Relaxed structures from a DFT study of one Pd atom on free-standing monolayer h-BN with a single B vacancy

They can include metastable forms and reference structures, such as a clean host or a free molecule. Learned potentials proposed many of the starting structures, and made any amorphous part.

A slab (B35N36Pd, net moment 1 μB), relaxed in r2SCAN+rVV10:
72
Lattice="14.9964 0 0 -7.4982 12.9873 0 0 0 14" pbc="T T F"
N 2.499 5.778 6.049
B 1.246 6.497 6.032
N -1.258 7.941 6.036
N 1.243 7.94 5.997
N 3.743 7.932 6.049
B -0.007 8.661 6.017
B 2.494 8.658 6.033
N -0.008 10.105 6.038
B 7.496 0.002 6.141
B 5.001 4.329 6.15
N -2.503 5.775 6.126
N -0.004 5.778 6.081
N 4.999 5.771 6.097
B -1.255 6.497 6.074
B 3.749 6.493 6.054
B 6.249 6.491 6.148
B 11.244 6.493 6.137
N -3.755 7.937 6.133
B -2.507 8.661 6.094
N -2.509 10.106 6.131
N 2.491 10.101 6.083
B -1.257 10.826 6.096
B 1.243 10.824 6.076
N -1.254 12.269 6.136
N 1.245 12.267 6.129
B 5.001 0.006 6.238
N 7.5 1.444 6.174
B 6.25 2.166 6.192
B 8.754 2.163 6.217
N 3.751 3.611 6.213
N 6.251 3.607 6.17
N 8.751 3.605 6.205
B -2.502 4.334 6.242
B -0.001 4.343 6.236
B 2.506 4.343 6.17
B 7.501 4.326 6.172
B 10.002 4.323 6.215
N 7.499 5.769 6.168
N 9.997 5.768 6.171
B 8.747 6.49 6.189
N 6.246 7.932 6.211
B 4.989 8.644 6.169
B 9.993 8.652 6.235
B 3.737 10.815 6.236
B 2.493 12.986 6.244
N 4.998 1.447 6.256
N 10.004 1.441 6.292
B 3.75 2.172 6.341
N -1.254 3.627 6.336
N 1.262 3.64 6.289
N 11.251 3.602 6.291
N 8.743 7.933 6.252
B 7.492 8.652 6.338
N -4.999 10.092 6.342
N 4.976 10.073 6.287
B -3.753 10.824 6.275
N -3.743 12.269 6.344
N 3.73 12.258 6.337
B 11.26 2.157 6.398
B 2.535 0.014 6.623
N 12.503 1.439 6.628
N 2.509 1.463 6.577
B 1.269 2.236 6.629
N 7.486 10.081 6.574
B 6.197 10.768 6.626
B 8.753 10.783 6.621
B -1.249 2.209 6.661
B 4.96 12.964 6.66
N -6.092 12.173 6.946
N 0.028 1.686 7.014
N 6.054 12.119 7.01
Pd -7.453 12.958 8.003
